Relaxed structures from a DFT study of one Rh atom on free-standing monolayer 1H-TaS2 with two S vacancies, one in each face and as close as they can be

They can include metastable forms and reference structures, such as a clean host or a free molecule. Learned potentials proposed many of the starting structures, and made any amorphous part.

A slab (RhS30Ta16, net moment 2 μB), relaxed in rev-vdW-DF2:
47
Lattice="13.3021 0 0 -6.6511 11.52 0 0 0 17" pbc="T T F"
S -1.628 2.915 6.881
S 1.624 2.852 6.943
S 4.969 2.878 6.935
S 8.309 2.88 6.891
S -3.305 5.772 6.929
S 0 5.76 6.946
S 3.306 5.769 6.94
S 6.64 5.773 6.934
S -1.665 8.64 6.943
S 1.661 8.636 6.947
S 4.989 8.683 6.94
S -0.002 11.493 6.929
S 3.311 11.47 6.88
S -4.977 8.678 6.951
S -3.355 11.489 6.954
Ta 11.405 1.093 8.418
Ta 5.047 0.965 8.496
Ta 8.279 0.999 8.477
Ta 6.679 3.821 8.483
Ta 9.922 3.847 8.476
Ta 0.002 3.879 8.52
Ta 3.346 3.86 8.499
Ta -1.642 6.737 8.523
Ta 1.632 6.734 8.526
Ta 4.98 6.689 8.498
Ta 8.335 6.664 8.495
Ta 6.659 9.397 8.549
Ta -3.269 9.565 8.538
Ta -0.006 9.571 8.524
Ta 3.292 9.577 8.519
Ta 1.839 1.051 8.555
Rh 13.23 0.037 9.691
S 4.986 2.887 10.049
S 6.642 5.755 10.048
S 9.976 0.005 10.062
S 1.662 2.894 10.108
S 8.311 2.879 10.064
S 11.633 2.876 10.061
S 9.985 5.743 10.066
S -0.002 5.752 10.104
S 3.323 5.76 10.071
S -1.656 8.634 10.12
S 1.668 8.643 10.103
S 4.975 8.631 10.106
S 8.324 8.616 10.105
S -3.3 11.519 10.108
S 0.018 11.518 10.068
